Relaxed structures: P6322 BaAl2O4(0001) on Pnma ScAlO3(110)

2 cells of BaAl2O4(0001) on 1 of ScAlO3(110), with [11-20] along [001]; the film is strained by −1.1% and −5.0% in the plane and +1.6% along its normal. The learned potential PET-MAD placed the film on the substrate, for up to three pairs of terminations. DFT then relaxed up to 6 Å on each side of the interface, with the rest of the substrate held and the rest of the film rigid, and the same atoms of each slab alone.

The interface (38 Al, 10 Ba, 94 O and 18 Sc atoms), relaxed in r2SCAN+rVV10:
160
Lattice="4.9255 0 0 0 8.8816 0 0 0 56" pbc="T T F"
O 2.222 8.846 7.415
Sc 2.658 1.879 7.599
O 4.632 1.795 7.761
O 3.269 3.928 8.033
Al 4.838 3.369 8.755
Al 2.444 7.834 8.785
O 1.549 2.369 9.25
O 0.601 4.911 9.388
Sc 0.146 0.689 9.483
O 3.297 6.521 9.592
O 0.899 7.657 9.654
Sc 2.523 4.582 9.809
O 3.107 0.279 9.874
O 4.035 2.71 10.254
Al 4.898 6.27 10.563
Al 2.482 1.861 10.836
O 0.993 0.883 11.342
Sc 2.352 7.919 11.546
O 1.874 3.455 11.593
O 3.973 5.014 11.699
O 1.473 6.071 11.782
O 4.327 7.622 11.937
Sc 4.834 3.153 12.124
O 3.418 1.281 12.316
Al 4.923 0.325 12.844
Al 2.46 4.788 12.789
O 1.522 8.266 13.398
Sc 0.104 6.443 13.592
O 0.585 1.919 13.705
O 3.404 3.487 13.864
O 0.941 4.528 13.91
O 3.048 6.096 14.069
Sc 2.567 1.573 14.182
O 3.984 8.63 14.375
Al 0 3.24 14.943
Al 2.463 7.68 14.943
O 0.941 6.73 15.511
Sc 2.359 4.907 15.704
O 1.878 0.383 15.817
O 3.984 1.951 15.976
O 1.522 2.992 16.022
O 4.34 4.56 16.181
Sc 4.822 0.036 16.294
O 3.404 7.094 16.488
Al 2.463 1.703 17.055
Al 0 6.144 17.055
O 1.522 5.194 17.623
Sc 0.104 3.37 17.816
O 0.585 7.729 17.93
O 3.404 0.415 18.089
O 0.941 1.456 18.134
O 3.048 3.023 18.293
Sc 2.567 7.382 18.407
O 3.984 5.558 18.6
Al 0 0.167 19.168
Al 2.463 4.608 19.168
O 0.941 3.658 19.735
Sc 2.359 1.834 19.929
O 1.878 6.193 20.042
O 3.984 7.76 20.201
O 1.522 8.802 20.246
O 4.34 1.488 20.406
Sc 4.822 5.846 20.519
O 3.404 4.022 20.712
Al 0.006 3.076 21.275
Al 2.461 7.515 21.302
O 1.501 2.127 21.85
Sc 0.07 0.291 22.044
O 0.619 4.676 22.131
O 3.433 6.239 22.275
O 0.95 7.289 22.424
Sc 2.576 4.354 22.53
O 3.025 8.847 22.547
O 3.934 2.454 22.782
Al 2.42 1.536 23.381
Al 0.004 6.043 23.502
O 0.858 0.656 23.959
O 4.029 4.639 24.205
Sc 2.332 7.706 24.226
O 1.843 3.146 24.315
O 1.616 5.758 24.536
Sc 4.788 2.67 24.635
O 4.24 7.343 24.698
O 3.326 1.02 25.017
Al 2.617 4.497 25.218
Al 4.845 8.842 25.581
O 1.519 8.103 26.096
O 3.564 3.481 26.323
O 0.478 1.667 26.36
Sc 2.391 1.712 26.845
O 3.893 8.47 27.417
Al 4.65 3.416 27.749
Al 2.215 7.862 27.661
O 1.472 3.579 27.869
O 1.553 0.44 28.478
O 3.903 2.054 28.592
O 4.023 4.794 28.604
O 1.838 6.509 28.627
Al 4.725 0.513 28.69
Al 2.299 4.843 28.801
O 4.533 0.151 30.431
O 2.013 4.565 30.515
Ba 2.162 1.83 30.645
Ba 4.675 6.245 30.559
Al 4.561 0.232 32.218
Al 2.098 4.684 32.255
O 2.905 0.19 32.757
O 0.394 1.716 32.773
O 2.906 3.242 32.778
O 0.443 4.631 32.757
O 2.857 6.156 32.773
O 0.443 7.683 32.778
Al 4.56 3.191 33.272
Al 2.098 7.632 33.272
Ba 2.107 1.676 35.021
O 4.57 3.185 35.021
Ba 4.57 6.117 35.021
O 2.107 7.625 35.021
Al 4.581 3.192 36.77
Al 2.118 7.633 36.77
O 1.312 0.192 37.285
O 3.823 1.718 37.272
O 1.311 3.243 37.263
O 3.774 4.633 37.285
O 1.36 6.158 37.272
O 3.774 7.684 37.263
Al 4.581 0.244 37.775
Al 2.119 4.685 37.775
O 4.572 0.255 39.524
Ba 2.108 1.76 39.525
O 2.109 4.696 39.524
Ba 4.571 6.201 39.525
Al 4.562 0.243 41.273
Al 2.099 4.684 41.273
O 2.905 0.19 41.764
O 0.394 1.716 41.78
O 2.906 3.242 41.785
O 0.443 4.631 41.764
O 2.857 6.156 41.78
O 0.443 7.683 41.785
Al 4.56 3.191 42.279
Al 2.098 7.632 42.279
Ba 2.12 1.65 44.028
O 4.577 3.207 44.028
Ba 4.582 6.09 44.028
O 2.114 7.648 44.028
Al 4.615 3.151 45.776
Al 2.152 7.592 45.776
O 3.864 1.645 46.2
O 1.401 6.085 46.2
O 1.358 3.188 46.257
O 3.821 7.628 46.257
O 1.351 0.127 46.373
O 3.814 4.568 46.373
Al 4.598 0.199 46.863
Al 2.135 4.64 46.863
Ba 2.157 1.688 48.387
Ba 4.619 6.129 48.387
O 4.497 0.294 48.595
O 2.034 4.735 48.595

The strained slab of P6322 BaAl2O4(0001) alone (20 Al, 10 Ba and 40 O atoms), relaxed in r2SCAN+rVV10:
70
Lattice="4.9255 0 0 0 8.8816 0 0 0 33.6" pbc="T T F"
Al 4.674 3.291 6.541
Al 2.212 7.732 6.541
O 1.419 3.358 6.577
O 3.882 7.799 6.577
O 1.404 0.287 6.851
O 3.926 1.841 6.904
O 3.867 4.727 6.851
O 1.464 6.282 6.904
Al 4.649 0.311 7.227
Al 2.186 4.752 7.227
O 4.556 0.205 8.988
Ba 2.137 1.797 9.011
O 2.093 4.646 8.988
Ba 4.6 6.238 9.011
Al 4.561 0.245 10.739
Al 2.098 4.686 10.739
O 2.905 0.194 11.235
O 0.442 4.635 11.235
O 0.393 1.719 11.252
O 2.905 3.245 11.257
O 2.856 6.16 11.252
O 0.442 7.686 11.257
Al 4.559 3.194 11.751
Al 2.097 7.635 11.751
Ba 2.106 1.679 13.5
O 4.569 3.188 13.5
Ba 4.569 6.12 13.5
O 2.107 7.629 13.5
Al 4.58 3.196 15.249
Al 2.118 7.636 15.249
O 1.31 3.247 15.742
O 3.773 7.688 15.742
O 1.311 0.196 15.764
O 3.822 1.721 15.75
O 3.773 4.637 15.764
O 1.359 6.162 15.75
Al 4.58 0.248 16.254
Al 2.118 4.689 16.254
O 4.571 0.258 18.003
Ba 2.107 1.763 18.004
O 2.108 4.699 18.003
Ba 4.57 6.204 18.004
Al 4.561 0.246 19.752
Al 2.098 4.687 19.752
O 2.905 0.194 20.242
O 0.442 4.635 20.242
O 0.393 1.719 20.259
O 2.905 3.245 20.264
O 2.856 6.16 20.259
O 0.442 7.686 20.264
Al 4.559 3.194 20.758
Al 2.097 7.635 20.758
Ba 2.119 1.653 22.507
O 4.576 3.21 22.507
Ba 4.582 6.094 22.507
O 2.113 7.651 22.507
Al 4.614 3.154 24.254
Al 2.151 7.595 24.254
O 3.863 1.648 24.679
O 1.357 3.191 24.736
O 1.4 6.089 24.679
O 3.82 7.632 24.736
O 1.35 0.131 24.852
O 3.813 4.572 24.852
Al 4.597 0.202 25.341
Al 2.134 4.643 25.341
Ba 2.156 1.692 26.866
Ba 4.619 6.133 26.866
O 4.496 0.298 27.074
O 2.033 4.738 27.074

The interface (38 Al, 10 Ba, 94 O and 18 Sc atoms), relaxed in r2SCAN+rVV10:
160
Lattice="4.9255 0 0 0 8.8816 0 0 0 56" pbc="T T F"
O 1.853 6.829 7.428
Sc 0.083 6.394 7.921
O 4.201 8.263 7.871
O 3.869 4.434 8.018
Al 2.651 7.757 8.68
Al 0.103 3.493 8.913
O 1.282 2.21 9.024
Sc 0.035 0.516 9.399
O 0.82 5.021 9.53
O 3.518 6.539 9.739
Sc 2.766 4.671 9.836
O 1.039 7.615 9.794
O 2.977 0.311 9.872
O 3.895 2.799 10.129
Al 2.361 1.868 10.693
Al 0.09 6.303 10.805
O 0.885 0.933 11.337
O 1.83 3.464 11.532
Sc 2.368 8.005 11.557
O 4.013 4.973 11.749
O 1.533 6.104 11.911
O 4.342 7.624 12.004
Sc 4.799 3.058 12.12
O 3.37 1.282 12.295
Al 2.453 4.769 12.829
Al 4.916 0.327 12.872
O 1.522 8.266 13.433
Sc 0.104 6.443 13.627
O 0.585 1.919 13.74
O 3.404 3.487 13.899
O 0.941 4.528 13.945
O 3.048 6.096 14.104
Sc 2.567 1.573 14.217
O 3.984 8.63 14.41
Al 0 3.24 14.978
Al 2.463 7.68 14.978
O 0.941 6.73 15.546
Sc 2.359 4.907 15.739
O 1.878 0.383 15.852
O 3.984 1.951 16.012
O 1.522 2.992 16.057
O 4.34 4.56 16.216
Sc 4.822 0.036 16.329
O 3.404 7.094 16.523
Al 2.463 1.703 17.09
Al 0 6.144 17.09
O 1.522 5.194 17.658
Sc 0.104 3.37 17.851
O 0.585 7.729 17.965
O 3.404 0.415 18.124
O 0.941 1.456 18.169
O 3.048 3.023 18.328
Sc 2.567 7.382 18.442
O 3.984 5.558 18.635
Al 0 0.167 19.203
Al 2.463 4.608 19.203
O 0.941 3.658 19.77
Sc 2.359 1.834 19.964
O 1.878 6.193 20.077
O 3.984 7.76 20.236
O 1.522 8.802 20.282
O 4.34 1.488 20.441
Sc 4.822 5.846 20.554
O 3.404 4.022 20.747
Al 0.007 3.072 21.296
Al 2.463 7.525 21.325
O 1.544 2.116 21.892
Sc 0.13 0.351 22.105
O 0.566 4.658 22.175
O 3.368 6.224 22.335
O 0.901 7.308 22.41
Sc 2.545 4.276 22.614
O 3.087 8.82 22.624
O 4.02 2.448 22.81
Al 4.837 5.978 23.435
Al 2.559 1.508 23.523
O 1.04 0.584 24.106
Sc 2.275 7.585 24.198
O 1.928 3.074 24.299
O 3.851 4.63 24.334
O 1.416 5.734 24.421
Sc 4.852 2.811 24.674
O 4.231 7.274 24.77
O 3.686 1.179 25.085
Al 2.271 4.515 25.414
Al 4.887 8.788 25.56
O 1.508 7.888 26.087
O 0.668 4.018 26.256
Sc 4.876 6.026 26.506
O 2.971 5.477 26.675
O 4.267 8.456 27.333
Al 2.48 8.189 27.594
Al 0.5 3.658 28.015
O 1.836 0.75 28.231
O 4.478 2.304 28.402
O 4.707 5.254 28.4
Al 0.174 0.721 28.649
O 2.084 3.749 28.564
Al 2.906 5.273 28.725
O 2.243 6.914 28.722
O 0.093 0.453 30.4
Ba 2.737 2.205 30.505
O 2.979 5.103 30.524
Ba 0.38 6.564 30.672
Al 0.27 0.601 32.201
Al 2.78 5.051 32.242
O 3.562 0.556 32.745
O 1.099 4.996 32.745
O 1.05 2.081 32.761
O 3.562 3.607 32.766
O 3.513 6.522 32.761
O 1.099 8.048 32.766
Al 0.291 3.556 33.26
Al 2.754 7.997 33.26
Ba 2.764 2.041 35.009
O 0.301 3.55 35.009
Ba 0.301 6.482 35.009
O 2.764 7.991 35.009
Al 0.312 3.558 36.758
Al 2.775 7.998 36.758
O 1.968 0.558 37.273
O 4.48 2.083 37.26
O 1.967 3.609 37.251
O 4.431 4.998 37.273
O 2.017 6.524 37.26
O 4.43 8.05 37.251
Al 0.312 0.609 37.763
Al 2.775 5.05 37.763
O 0.303 0.62 39.512
Ba 2.764 2.125 39.513
O 2.766 5.061 39.512
Ba 0.302 6.566 39.513
Al 0.293 0.608 41.261
Al 2.755 5.049 41.261
O 3.562 0.556 41.751
O 1.05 2.081 41.768
O 3.562 3.607 41.773
O 1.099 4.996 41.751
O 3.513 6.522 41.768
O 1.099 8.048 41.773
Al 0.291 3.556 42.267
Al 2.754 7.997 42.267
Ba 2.776 2.015 44.016
O 0.308 3.572 44.016
Ba 0.313 6.456 44.016
O 2.77 8.013 44.016
Al 0.346 3.516 45.763
Al 2.809 7.957 45.763
O 4.521 2.01 46.188
O 2.015 3.553 46.245
O 2.058 6.451 46.188
O 4.478 7.994 46.245
O 2.007 0.492 46.361
O 4.47 4.933 46.361
Al 0.329 0.564 46.85
Al 2.792 5.005 46.85
Ba 2.813 2.054 48.375
Ba 0.35 6.494 48.375
O 0.228 0.659 48.583
O 2.69 5.1 48.583

The interface (38 Al, 10 Ba, 94 O and 18 Sc atoms), relaxed in r2SCAN+rVV10:
160
Lattice="4.9255 0 0 0 8.8816 0 0 0 56" pbc="T T F"
O 2.222 8.846 7.231
Sc 2.658 1.879 7.414
O 4.632 1.795 7.576
O 3.269 3.928 7.848
Al 4.838 3.369 8.57
Al 2.444 7.834 8.6
O 1.549 2.369 9.065
O 0.601 4.911 9.203
Sc 0.146 0.689 9.298
O 3.297 6.521 9.407
O 0.899 7.657 9.469
Sc 2.523 4.582 9.624
O 3.107 0.279 9.689
O 4.035 2.71 10.069
Al 4.898 6.27 10.378
Al 2.482 1.861 10.651
O 0.993 0.883 11.157
O 1.874 3.455 11.409
Sc 2.352 7.919 11.361
O 3.973 5.014 11.515
O 1.473 6.071 11.598
O 4.327 7.622 11.753
Sc 4.834 3.153 11.939
O 3.418 1.281 12.131
Al 2.46 4.788 12.604
Al 4.923 0.325 12.66
O 1.522 8.266 13.214
Sc 0.104 6.443 13.407
O 0.585 1.919 13.52
O 3.404 3.487 13.679
O 0.941 4.528 13.725
O 3.048 6.096 13.884
Sc 2.567 1.573 13.997
O 3.984 8.63 14.191
Al 0 3.24 14.758
Al 2.463 7.68 14.758
O 0.941 6.73 15.326
Sc 2.359 4.907 15.519
O 1.878 0.383 15.633
O 3.984 1.951 15.792
O 1.522 2.992 15.837
O 4.34 4.56 15.996
Sc 4.822 0.036 16.11
O 3.404 7.094 16.303
Al 2.463 1.703 16.871
Al 0 6.144 16.871
O 1.522 5.194 17.438
Sc 0.104 3.37 17.632
O 0.585 7.729 17.745
O 3.404 0.415 17.904
O 0.941 1.456 17.95
O 3.048 3.023 18.109
Sc 2.567 7.382 18.222
O 3.984 5.558 18.415
Al 0 0.167 18.983
Al 2.463 4.608 18.983
O 0.941 3.658 19.551
Sc 2.359 1.834 19.744
O 1.878 6.193 19.857
O 3.984 7.76 20.016
O 1.522 8.802 20.062
O 4.34 1.488 20.221
Sc 4.822 5.846 20.334
O 3.404 4.022 20.528
Al 0.004 3.081 21.076
Al 2.466 7.498 21.14
O 1.51 2.129 21.621
Sc 0.093 0.257 21.805
O 0.599 4.66 21.994
O 3.455 6.212 22.141
O 0.951 7.279 22.232
O 3.05 8.832 22.324
Sc 2.572 4.364 22.385
O 3.936 2.513 22.564
Al 2.462 1.54 23.106
Al 0.018 6.025 23.384
O 0.896 0.706 23.683
O 1.868 3.133 24.061
Sc 2.377 7.738 24.114
O 4.042 4.618 24.296
O 1.633 5.779 24.33
Sc 4.83 2.702 24.382
O 4.3 7.381 24.541
O 3.382 1.01 24.672
Al 0.04 0.067 25.181
Al 2.481 4.478 25.155
O 1.583 8.345 25.9
O 0.248 1.696 26.148
Sc 2.268 1.547 26.423
O 2.533 3.626 26.636
O 2.592 1.146 28.253
Ba 4.769 3.309 28.434
O 4.8 5.944 28.372
Ba 2.231 7.22 28.372
Al 2.325 1.44 29.986
Al 4.733 5.992 30.116
O 2.948 3.028 30.345
O 0.624 1.458 30.367
O 3.06 5.918 30.593
O 0.596 7.446 30.627
O 3.082 0.109 30.784
O 0.579 4.564 30.771
Al 4.791 0.062 31.078
Al 2.284 4.451 31.088
O 0 0.088 32.83
O 2.432 4.346 32.828
Ba 2.363 7.391 32.83
Ba 4.84 2.921 32.868
Al 4.884 0.01 34.579
Al 2.421 4.451 34.579
O 1.615 0.063 35.07
O 4.077 1.452 35.091
O 1.664 2.978 35.086
O 4.078 4.504 35.07
O 1.615 5.893 35.091
O 4.126 7.419 35.086
Al 2.423 1.503 35.585
Al 4.886 5.944 35.585
O 2.413 1.509 37.334
Ba 4.876 3.018 37.334
O 4.876 5.95 37.334
Ba 2.413 7.459 37.334
Al 2.402 1.502 39.083
Al 4.865 5.943 39.083
O 3.209 0.061 39.598
O 0.747 1.451 39.576
O 3.16 2.976 39.585
O 0.746 4.502 39.598
O 3.209 5.891 39.576
O 0.697 7.417 39.585
Al 4.864 0.009 40.088
Al 2.402 4.45 40.088
Ba 4.875 2.934 41.838
O 2.411 4.439 41.837
Ba 2.413 7.375 41.838
O 4.874 8.88 41.837
Al 4.884 0.01 43.586
Al 2.421 4.451 43.586
O 1.615 0.063 44.077
O 4.077 1.452 44.098
O 1.664 2.978 44.093
O 4.078 4.504 44.077
O 1.615 5.893 44.098
O 4.126 7.419 44.093
Al 2.423 1.503 44.592
Al 4.886 5.944 44.592
O 2.435 1.457 46.343
Ba 4.833 3.065 46.331
O 4.897 5.898 46.343
Ba 2.37 7.506 46.331
Al 2.315 1.578 48.098
Al 4.778 6.019 48.098
O 3.025 3.114 48.416
O 0.562 7.555 48.416
O 0.63 1.551 48.461
O 3.093 5.992 48.461
Al 4.747 0.121 48.808
O 3.075 0.194 48.781
O 0.612 4.635 48.781
Al 2.284 4.562 48.808

The strained slab of P6322 BaAl2O4(0001) alone (20 Al, 10 Ba and 40 O atoms), relaxed in r2SCAN+rVV10:
70
Lattice="4.9255 0 0 0 8.8816 0 0 0 33.6" pbc="T T F"
O 2.499 1.57 6.532
O 0.036 6.013 6.532
Ba 4.845 2.965 6.746
Ba 2.382 7.407 6.745
Al 2.403 1.474 8.265
Al 4.866 5.915 8.265
O 0.723 1.402 8.749
O 3.185 5.843 8.749
O 3.178 0.015 8.856
O 3.14 2.92 8.922
O 0.715 4.456 8.855
O 0.677 7.361 8.924
Al 2.382 4.425 9.343
Al 4.845 8.866 9.344
O 4.876 0.043 11.093
Ba 4.877 2.927 11.101
O 2.413 4.483 11.092
Ba 2.414 7.367 11.101
Al 4.897 0.029 12.844
Al 2.434 4.47 12.844
O 1.627 0.082 13.334
O 4.09 4.522 13.334
O 4.09 1.471 13.355
O 1.676 2.997 13.351
O 1.627 5.912 13.355
O 4.139 7.438 13.351
Al 2.435 1.522 13.85
Al 4.898 5.963 13.85
O 2.425 1.528 15.598
Ba 4.888 3.037 15.598
O 4.888 5.969 15.598
Ba 2.426 7.478 15.598
Al 2.414 1.52 17.348
Al 4.877 5.961 17.348
O 0.759 1.469 17.841
O 3.172 2.995 17.849
O 3.222 5.91 17.841
O 0.71 7.436 17.849
O 3.221 0.08 17.862
O 0.758 4.52 17.862
Al 4.877 0.028 18.352
Al 2.414 4.468 18.352
O 4.886 0.017 20.102
Ba 4.888 2.953 20.102
O 2.423 4.458 20.102
Ba 2.425 7.393 20.102
Al 4.897 0.029 21.851
Al 2.434 4.47 21.851
O 1.627 0.082 22.341
O 4.09 4.522 22.341
O 4.09 1.471 22.362
O 1.676 2.997 22.358
O 1.627 5.912 22.362
O 4.139 7.438 22.358
Al 2.435 1.522 22.857
Al 4.898 5.963 22.857
O 2.447 1.476 24.607
Ba 4.845 3.084 24.595
O 4.91 5.917 24.607
Ba 2.383 7.525 24.595
Al 2.328 1.596 26.363
Al 4.79 6.037 26.363
O 0.642 1.57 26.725
O 3.038 3.133 26.681
O 3.105 6.01 26.725
O 0.575 7.574 26.681
O 3.087 0.212 27.045
O 0.624 4.653 27.045
Al 4.759 0.14 27.073
Al 2.296 4.581 27.073
